Relaxed structures from a DFT study of interstitial Ni at the P core of the 30° Shockley partial in GaP (F-43m)

They can include metastable forms and reference structures, such as a clean host or a free molecule. Learned potentials proposed many of the starting structures, and made any amorphous part.

The defect in the dipole's cell (Ga288NiP288, charge +1, net moment 1 μB), relaxed in r2SCAN:
577
Lattice="20.6184 -18.908 0.9328 19.5518 18.908 -0.8187 0 0 15.4207" pbc="T T T"
P 12.015 9.047 -0.345
Ga 27.618 9.825 -0.273
P 16.533 5.904 -0.175
Ga 25.433 6.674 -0.19
P 18.739 9.036 -0.157
P 25.408 9.028 -0.197
Ga 14.259 9.827 -0.227
P 14.284 12.195 -0.204
P 21.063 2.74 -0.064
Ga 23.277 3.53 -0.085
Ga 16.596 3.55 -0.105
P 23.218 5.887 -0.141
Ga 18.764 6.678 -0.142
Ga 20.967 9.816 -0.15
P 20.969 12.176 -0.118
Ga 16.528 12.971 -0.131
Ga 23.19 12.959 -0.143
P 16.59 15.334 -0.051
P 23.213 15.318 -0.073
Ga 21.174 0.381 0.05
Ga 18.834 16.133 -0.023
Ga 14.656 0.419 0.116
P 16.893 -3.563 0.221
Ga 25.821 -2.752 0.241
P 12.492 -0.489 0.156
Ga 12.503 -2.842 0.311
P 28.166 -6.672 0.392
P 30.425 -3.455 0.401
Ga 10.314 -6.071 0.457
Ga 30.405 -5.845 0.485
P 10.347 -3.758 0.469
P 8.068 -6.744 0.574
Ga 5.866 -2.791 0.69
Ga 32.694 -2.704 0.82
P 5.909 -0.413 0.822
Ga 3.76 0.423 0.925
P 39.631 -0.406 1.049
Ga 37.427 0.399 1.105
P 32.86 -0.355 1.211
P 4.059 2.772 1.153
Ga 6.328 3.542 1.217
P 6.384 5.905 1.317
Ga 33.163 3.61 1.44
P 33.201 5.954 1.477
Ga 8.636 6.668 1.499
P 9.215 -0.607 1.628
P 10.985 2.712 1.608
P 30.953 2.886 1.614
Ga 28.754 6.73 1.617
P 28.742 9.073 1.634
Ga 10.893 9.858 1.558
Ga 13.214 3.543 1.732
P 13.16 5.902 1.657
P 26.556 5.902 1.728
Ga 15.399 6.683 1.737
P 15.385 9.045 1.714
Ga 24.298 9.812 1.739
P 17.723 2.745 1.842
P 24.4 2.746 1.846
Ga 26.604 3.544 1.79
P 19.883 5.888 1.794
Ga 22.105 6.671 1.787
P 22.078 9.029 1.775
Ga 17.621 9.823 1.768
P 17.636 12.185 1.799
P 24.294 12.168 1.767
Ga 19.868 12.97 1.819
P 28.885 -0.393 1.903
Ga 19.946 3.53 1.854
P 19.918 15.331 1.897
Ga 22.145 16.13 1.882
P 22.319 -0.406 1.98
Ga 11.301 0.394 1.969
Ga 17.874 0.389 2.001
Ga 24.526 0.388 1.951
P 18.009 -16.143 2.115
Ga 20.235 -15.345 2.085
P 20.235 -3.546 2.114
Ga 15.784 -2.776 2.146
Ga 22.456 -2.763 2.117
P 15.672 -0.417 2.063
P 20.296 -12.985 2.163
Ga 15.867 -12.182 2.221
Ga 22.528 -12.198 2.174
P 15.87 -9.83 2.248
P 22.549 -9.836 2.203
Ga 24.784 -9.055 2.247
Ga 18.092 -9.05 2.207
P 18.071 -6.694 2.196
P 24.776 -6.691 2.223
Ga 20.291 -5.905 2.176
P 13.585 -3.589 2.247
P 26.97 -3.538 2.206
Ga 29.2 -2.716 2.249
Ga 30.939 0.628 2.238
Ga 13.619 -5.942 2.275
Ga 27.011 -5.9 2.293
Ga 9.193 -2.896 2.316
P 29.277 -9.86 2.392
Ga 11.419 -9.08 2.374
P 11.406 -6.733 2.404
P 31.533 -6.668 2.445
Ga 6.957 -5.963 2.514
Ga 33.785 -5.912 2.647
P 6.975 -3.611 2.565
Ga 7.214 0.389 2.632
P 33.839 -3.548 2.727
Ga 36.105 -2.778 2.819
P 2.729 -0.408 2.856
Ga 0.531 0.403 2.908
P 36.336 -0.419 3.018
Ga 34.148 0.368 3.107
P 7.498 2.71 3.131
P 34.25 2.755 3.319
Ga 32.097 6.724 3.425
Ga 9.778 3.446 3.469
P 9.772 5.838 3.454
P 29.859 6.019 3.542
P 12.013 9.047 3.512
Ga 29.882 3.699 3.553
Ga 12.01 6.668 3.558
Ga 14.257 9.828 3.63
Ga 27.632 9.833 3.58
P 14.349 2.741 3.697
P 27.726 2.758 3.705
Ga 16.586 3.53 3.747
P 16.526 5.891 3.679
P 23.229 5.891 3.713
Ga 18.759 6.673 3.713
Ga 25.444 6.684 3.662
P 18.739 9.034 3.697
P 25.416 9.04 3.657
Ga 20.968 9.819 3.705
P 14.278 12.196 3.654
P 20.979 12.181 3.735
Ga 16.522 12.97 3.73
Ga 23.204 12.969 3.71
Ga 27.797 0.378 3.846
P 21.076 2.744 3.791
Ga 23.287 3.533 3.769
P 16.577 15.332 3.815
P 23.256 15.334 3.779
Ga 18.817 16.129 3.838
P 19.016 -0.403 3.922
P 25.606 -0.406 3.915
Ga 14.473 0.389 3.935
Ga 21.219 0.388 3.904
P 21.332 -16.139 4.006
Ga 23.571 -15.341 4.019
Ga 19.119 -2.761 4.035
P 12.231 -0.419 4.015
Ga 16.907 -15.346 4.06
P 16.964 -12.985 4.131
P 23.64 -12.981 4.104
Ga 19.188 -12.197 4.1
P 19.202 -9.836 4.131
Ga 21.429 -9.05 4.128
P 21.412 -6.689 4.113
Ga 16.958 -5.912 4.125
Ga 23.642 -5.91 4.136
P 16.909 -3.555 4.07
P 23.587 -3.55 4.067
Ga 12.442 -2.775 4.142
Ga 25.814 -2.757 4.1
Ga 25.882 -12.2 4.167
P 25.915 -9.832 4.187
Ga 14.763 -9.058 4.19
P 14.745 -6.707 4.186
P 28.17 -6.665 4.244
P 30.44 -3.445 4.244
P 12.548 -9.846 4.27
Ga 28.157 -9.044 4.292
Ga 10.263 -5.906 4.319
Ga 30.41 -5.836 4.334
P 10.225 -3.516 4.333
P 8.062 -6.722 4.429
Ga 5.935 -2.791 4.538
P 6.182 -0.423 4.631
Ga 32.731 -2.738 4.659
Ga 3.936 0.397 4.747
Ga 31.009 0.624 4.729
P 39.582 -0.409 4.926
Ga 37.387 0.4 4.988
P 4.089 2.759 4.997
P 33.061 -0.413 5.053
Ga 6.346 3.532 5.055
P 6.393 5.899 5.16
Ga 33.19 3.615 5.267
P 33.211 5.958 5.33
Ga 8.64 6.667 5.341
P 30.994 2.868 5.427
Ga 10.891 9.865 5.41
P 10.94 2.674 5.493
P 13.148 5.879 5.513
Ga 28.753 6.737 5.493
P 28.743 9.079 5.498
Ga 13.19 3.509 5.588
Ga 26.605 3.548 5.618
P 19.885 5.89 5.646
P 26.556 5.906 5.584
Ga 15.391 6.67 5.59
Ga 22.107 6.671 5.638
P 15.382 9.035 5.567
P 22.077 9.029 5.628
Ga 17.62 9.816 5.621
Ga 24.297 9.809 5.594
P 24.289 12.163 5.627
P 29.072 -0.341 5.746
P 17.728 2.748 5.691
P 24.401 2.747 5.704
Ga 19.95 3.532 5.705
P 17.639 12.179 5.651
Ga 19.871 12.968 5.67
P 19.925 15.33 5.744
Ga 22.153 16.135 5.723
P 15.676 -0.406 5.83
Ga 17.879 0.393 5.815
Ga 24.517 0.39 5.833
Ga 20.228 -15.342 5.943
P 22.314 -0.405 5.858
P 18.001 -16.141 5.973
P 20.294 -12.982 6.019
Ga 22.525 -12.19 6.03
Ga 20.292 -5.904 6.036
P 20.235 -3.546 5.977
Ga 15.781 -2.764 5.98
Ga 22.456 -2.762 5.977
Ga 11.172 0.361 6.02
Ga 15.875 -12.18 6.075
P 15.874 -9.828 6.108
P 22.551 -9.829 6.059
Ga 18.094 -9.045 6.064
Ga 24.788 -9.047 6.103
P 18.07 -6.688 6.055
P 24.786 -6.681 6.078
Ga 13.619 -5.926 6.107
Ga 27.023 -5.887 6.145
P 13.577 -3.566 6.051
P 26.995 -3.519 6.056
Ga 29.231 -2.682 6.091
P 29.279 -9.86 6.241
Ga 11.42 -9.077 6.196
P 11.409 -6.731 6.195
P 31.53 -6.662 6.299
Ga 6.951 -5.973 6.38
Ga 9.159 -2.89 6.378
Ga 33.782 -5.913 6.51
P 6.95 -3.626 6.457
P 33.831 -3.547 6.6
P 2.764 -0.402 6.649
Ga 36.094 -2.769 6.686
Ga 0.562 0.404 6.721
Ga 7.082 0.408 6.681
P 36.281 -0.404 6.915
Ga 34.085 0.432 7.005
P 7.459 2.739 7.006
P 9.155 -0.598 7.053
P 34.245 2.79 7.181
Ga 9.75 3.477 7.329
P 9.762 5.858 7.307
Ga 32.094 6.732 7.273
Ga 29.891 3.598 7.374
P 29.878 5.952 7.39
Ga 12.005 6.678 7.406
P 12.013 9.053 7.361
Ga 27.62 9.83 7.437
P 14.371 2.748 7.546
P 16.532 5.9 7.533
Ga 25.436 6.676 7.516
P 25.41 9.031 7.512
Ga 14.26 9.825 7.482
P 14.287 12.191 7.507
Ga 27.897 0.431 7.641
P 21.068 2.743 7.647
P 27.713 2.777 7.555
Ga 16.596 3.544 7.596
Ga 23.281 3.533 7.622
P 23.221 5.889 7.568
Ga 18.764 6.677 7.566
P 18.739 9.036 7.553
Ga 20.966 9.816 7.56
P 20.969 12.176 7.592
Ga 16.53 12.969 7.581
Ga 23.19 12.96 7.567
P 23.214 15.319 7.638
P 16.594 15.332 7.663
Ga 18.837 16.132 7.69
P 12.474 -0.44 7.824
P 18.967 -0.399 7.778
P 25.686 -0.393 7.754
Ga 14.625 0.401 7.751
Ga 21.181 0.385 7.762
P 21.342 -16.139 7.852
Ga 16.915 -15.341 7.921
Ga 23.581 -15.343 7.862
P 16.886 -3.545 7.923
P 23.601 -3.542 7.921
Ga 19.103 -2.757 7.889
Ga 25.831 -2.75 7.947
P 16.967 -12.981 7.989
P 23.645 -12.982 7.95
Ga 19.191 -12.194 7.956
Ga 25.889 -12.209 8.015
P 19.207 -9.833 7.985
P 25.916 -9.839 8.04
Ga 14.752 -9.049 8.041
Ga 21.433 -9.047 7.985
P 14.725 -6.692 8.037
P 21.419 -6.686 7.968
Ga 16.945 -5.905 7.978
Ga 23.65 -5.903 7.991
Ga 12.493 -2.807 7.994
P 12.529 -9.824 8.123
Ga 28.157 -9.05 8.144
P 28.167 -6.669 8.099
P 30.423 -3.452 8.103
Ga 10.317 -6.059 8.166
Ga 30.407 -5.844 8.193
P 10.347 -3.743 8.172
P 8.071 -6.738 8.284
Ga 5.866 -2.789 8.4
Ga 32.694 -2.734 8.521
P 5.91 -0.412 8.534
Ga 3.762 0.424 8.637
P 39.644 -0.408 8.768
Ga 37.444 0.398 8.822
P 32.909 -0.376 8.905
P 4.059 2.773 8.862
Ga 6.327 3.544 8.925
P 6.384 5.907 9.026
Ga 33.194 3.622 9.139
P 33.207 5.963 9.183
Ga 8.636 6.669 9.202
P 9.225 -0.592 9.318
P 10.98 2.738 9.318
P 30.973 2.912 9.333
Ga 28.755 6.73 9.323
P 28.743 9.073 9.344
Ga 10.893 9.856 9.268
Ga 13.21 3.564 9.419
P 13.159 5.917 9.358
P 26.556 5.905 9.437
Ga 15.402 6.688 9.444
P 15.386 9.048 9.424
Ga 24.299 9.814 9.448
P 17.72 2.749 9.549
Ga 26.601 3.549 9.488
P 19.882 5.89 9.503
Ga 22.105 6.673 9.495
P 22.079 9.031 9.484
Ga 17.623 9.824 9.478
P 17.638 12.185 9.511
P 24.296 12.171 9.476
Ga 19.87 12.97 9.53
P 24.4 2.747 9.555
Ga 19.944 3.533 9.561
P 19.921 15.331 9.61
Ga 22.149 16.13 9.594
P 15.653 -0.411 9.727
P 22.322 -0.404 9.693
P 28.919 -0.394 9.655
Ga 11.309 0.426 9.651
Ga 17.861 0.395 9.704
Ga 24.532 0.39 9.659
Ga 30.977 0.637 9.741
P 18.017 -16.142 9.826
Ga 20.241 -15.343 9.796
P 20.235 -3.543 9.824
Ga 22.458 -2.761 9.826
P 20.3 -12.983 9.873
Ga 15.874 -12.177 9.929
Ga 22.531 -12.197 9.884
P 22.552 -9.834 9.914
Ga 18.093 -9.045 9.914
P 18.07 -6.688 9.901
P 24.781 -6.688 9.934
Ga 20.292 -5.902 9.886
P 13.572 -3.567 9.938
P 26.979 -3.534 9.917
Ga 15.777 -2.772 9.856
P 15.872 -9.825 9.956
Ga 24.788 -9.053 9.957
Ga 13.613 -5.926 9.977
Ga 27.017 -5.9 10.002
Ga 9.199 -2.882 10.025
Ga 29.218 -2.735 9.97
P 29.277 -9.86 10.099
Ga 11.419 -9.077 10.082
P 11.405 -6.73 10.112
P 31.533 -6.67 10.154
Ga 6.959 -5.958 10.224
P 6.981 -3.605 10.274
Ga 7.224 0.391 10.338
Ga 33.786 -5.921 10.358
P 33.839 -3.554 10.436
Ga 36.106 -2.782 10.53
P 2.735 -0.408 10.57
Ga 0.538 0.403 10.625
P 36.331 -0.419 10.731
Ga 34.154 0.394 10.808
P 7.496 2.713 10.839
P 34.26 2.768 11.028
Ga 32.1 6.724 11.133
Ga 9.766 3.467 11.178
P 9.77 5.852 11.16
P 12.015 9.046 11.223
Ga 29.859 3.699 11.26
P 29.86 6.017 11.251
Ga 12.012 6.667 11.27
Ga 14.257 9.828 11.341
Ga 27.627 9.829 11.289
P 14.343 2.781 11.382
P 27.71 2.769 11.417
Ga 16.585 3.547 11.449
P 16.528 5.903 11.389
P 23.224 5.89 11.422
Ga 18.762 6.678 11.423
Ga 25.438 6.683 11.37
P 18.742 9.038 11.408
P 25.412 9.037 11.366
Ga 20.97 9.821 11.415
P 14.279 12.197 11.367
P 20.982 12.183 11.446
Ga 16.523 12.97 11.44
Ga 23.207 12.97 11.421
P 21.068 2.743 11.499
Ga 23.28 3.533 11.476
P 16.576 15.332 11.527
P 23.262 15.335 11.49
Ga 18.818 16.129 11.549
P 18.991 -0.402 11.629
P 25.608 -0.407 11.624
Ga 14.473 0.443 11.552
Ga 21.2 0.387 11.608
Ga 27.787 0.402 11.565
P 21.335 -16.139 11.719
Ga 23.574 -15.341 11.73
Ga 19.113 -2.761 11.743
P 12.084 -0.457 11.705
Ga 16.923 -15.341 11.771
P 16.966 -12.981 11.841
P 23.641 -12.981 11.815
Ga 19.191 -12.194 11.809
P 19.202 -9.833 11.839
Ga 21.43 -9.049 11.838
P 21.412 -6.688 11.822
Ga 16.956 -5.914 11.831
Ga 23.644 -5.91 11.847
P 16.904 -3.558 11.776
P 23.589 -3.549 11.776
Ga 25.817 -2.76 11.811
Ga 25.884 -12.201 11.878
P 25.915 -9.834 11.898
Ga 14.761 -9.054 11.895
P 14.739 -6.703 11.889
Ga 12.427 -2.792 11.851
P 12.546 -9.846 11.978
Ga 28.157 -9.049 12.002
P 28.168 -6.67 11.956
Ga 10.255 -5.919 12.03
Ga 30.411 -5.855 12.05
P 10.214 -3.537 12.044
P 30.435 -3.463 11.963
P 8.056 -6.729 12.139
Ga 5.942 -2.789 12.249
P 6.192 -0.421 12.342
Ga 32.718 -2.758 12.363
Ga 3.944 0.396 12.459
P 39.576 -0.409 12.637
Ga 30.967 0.634 12.643
P 33.021 -0.411 12.722
Ga 37.38 0.402 12.703
P 4.09 2.759 12.709
Ga 6.347 3.532 12.767
P 6.394 5.899 12.871
Ga 33.2 3.619 12.98
P 33.207 5.96 13.042
P 30.984 2.897 13.138
Ga 8.64 6.669 13.053
Ga 10.894 9.859 13.124
P 10.917 2.705 13.197
P 13.148 5.868 13.225
Ga 28.748 6.736 13.203
P 28.74 9.076 13.206
Ga 13.185 3.49 13.303
Ga 26.588 3.553 13.338
P 26.549 5.909 13.294
Ga 15.388 6.67 13.302
Ga 22.105 6.67 13.349
P 15.381 9.035 13.279
P 22.077 9.028 13.339
Ga 17.62 9.816 13.332
Ga 24.296 9.807 13.305
P 24.289 12.163 13.338
P 24.39 2.746 13.411
P 17.715 2.759 13.4
Ga 19.944 3.531 13.415
P 19.883 5.889 13.357
P 17.639 12.179 13.362
Ga 19.871 12.968 13.381
Ga 22.154 16.135 13.433
P 29.02 -0.364 13.471
Ni 13.355 -0.32 13.466
Ga 17.86 0.41 13.526
Ga 24.497 0.389 13.537
P 19.926 15.33 13.454
P 15.661 -0.432 13.564
P 22.298 -0.408 13.558
P 18.001 -16.141 13.687
Ga 20.23 -15.341 13.655
P 20.294 -12.981 13.73
Ga 22.525 -12.191 13.741
Ga 20.289 -5.906 13.745
P 20.23 -3.547 13.684
Ga 15.792 -2.785 13.703
Ga 22.451 -2.764 13.685
Ga 11.062 0.398 13.713
Ga 15.874 -12.179 13.785
P 15.87 -9.827 13.816
P 22.55 -9.83 13.769
Ga 18.092 -9.047 13.773
Ga 24.787 -9.049 13.815
P 18.067 -6.691 13.763
P 24.783 -6.684 13.789
Ga 13.617 -5.934 13.818
P 13.577 -3.577 13.766
P 26.99 -3.524 13.771
Ga 29.231 -2.712 13.818
Ga 11.418 -9.083 13.907
P 11.407 -6.739 13.906
Ga 27.021 -5.893 13.859
P 29.279 -9.86 13.954
P 31.53 -6.668 14.015
Ga 6.951 -5.974 14.092
Ga 9.169 -2.902 14.092
Ga 33.78 -5.909 14.221
P 6.955 -3.626 14.17
P 33.822 -3.539 14.314
Ga 36.087 -2.768 14.394
P 2.764 -0.401 14.358
Ga 0.56 0.403 14.43
Ga 7.087 0.408 14.394
P 36.244 -0.4 14.614
Ga 34.037 0.435 14.739
P 7.46 2.739 14.719
P 9.156 -0.609 14.784
P 34.233 2.791 14.898
Ga 9.746 3.487 15.048
P 9.762 5.864 15.024
Ga 32.089 6.728 14.991
Ga 29.873 3.602 15.115
P 29.871 5.954 15.098
Ga 12.01 6.669 15.121
P 14.374 2.75 15.272
P 27.698 2.776 15.262
Ga 27.851 0.428 15.373
P 18.958 -0.402 15.484
P 25.651 -0.397 15.453
P 21.342 -16.14 15.564
Ga 16.907 -15.341 15.633
Ga 23.582 -15.344 15.574
P 23.594 -3.546 15.629
Ga 19.102 -2.76 15.599
P 16.962 -12.982 15.7
P 23.644 -12.983 15.662
Ga 19.187 -12.195 15.667
Ga 25.889 -12.21 15.727
P 19.203 -9.835 15.696
Ga 21.43 -9.049 15.695
P 14.725 -6.7 15.748
P 21.415 -6.689 15.677
Ga 16.946 -5.918 15.693
Ga 23.646 -5.907 15.701
P 12.527 -9.829 15.835
P 25.915 -9.84 15.751
Ga 14.75 -9.054 15.753
Ga 28.157 -9.051 15.858
